Relaxed structures from a DFT study of a free-standing 3.02 nm thick (0001) film of MoP (P-6m2); 19 atomic layers, both faces P-terminated

They can include metastable forms, forms that only their symmetry keeps from distorting, and reference structures, such as a clean host or a free molecule. Many lattices were held, and may come from another functional.

A film (9 Mo and 10 P atoms), relaxed in PBEsol:
19
Lattice="3.2359 0 0 1.618 2.8024 0 0 0 43.6" pbc="T T F"
P 1.618 0.934 7.616
Mo 0 0 9.165
P 1.618 0.934 10.776
Mo 0 0 12.34
P 1.618 0.934 13.908
Mo 0 0 15.488
P 1.618 0.934 17.058
Mo 0 0 18.643
P 1.618 0.934 20.218
Mo 0 0 21.8
P 1.618 0.934 23.382
Mo 0 0 24.957
P 1.618 0.934 26.542
Mo 0 0 28.112
P 1.618 0.934 29.692
Mo 0 0 31.26
P 1.618 0.934 32.824
Mo 0 0 34.435
P 1.618 0.934 35.984

A film (9 Mo and 10 P atoms), relaxed in r2SCAN:
19
Lattice="3.2359 0 0 1.618 2.8024 0 0 0 43.6" pbc="T T F"
P 1.618 0.934 7.507
Mo 0 0 9.062
P 1.618 0.934 10.691
Mo 0 0 12.266
P 1.618 0.934 13.844
Mo 0 0 15.441
P 1.618 0.934 17.02
Mo 0 0 18.62
P 1.618 0.934 20.207
Mo 0 0 21.8
P 1.618 0.934 23.393
Mo 0 0 24.98
P 1.618 0.934 26.58
Mo 0 0 28.159
P 1.618 0.934 29.756
Mo 0 0 31.334
P 1.618 0.934 32.909
Mo 0 0 34.538
P 1.618 0.934 36.093
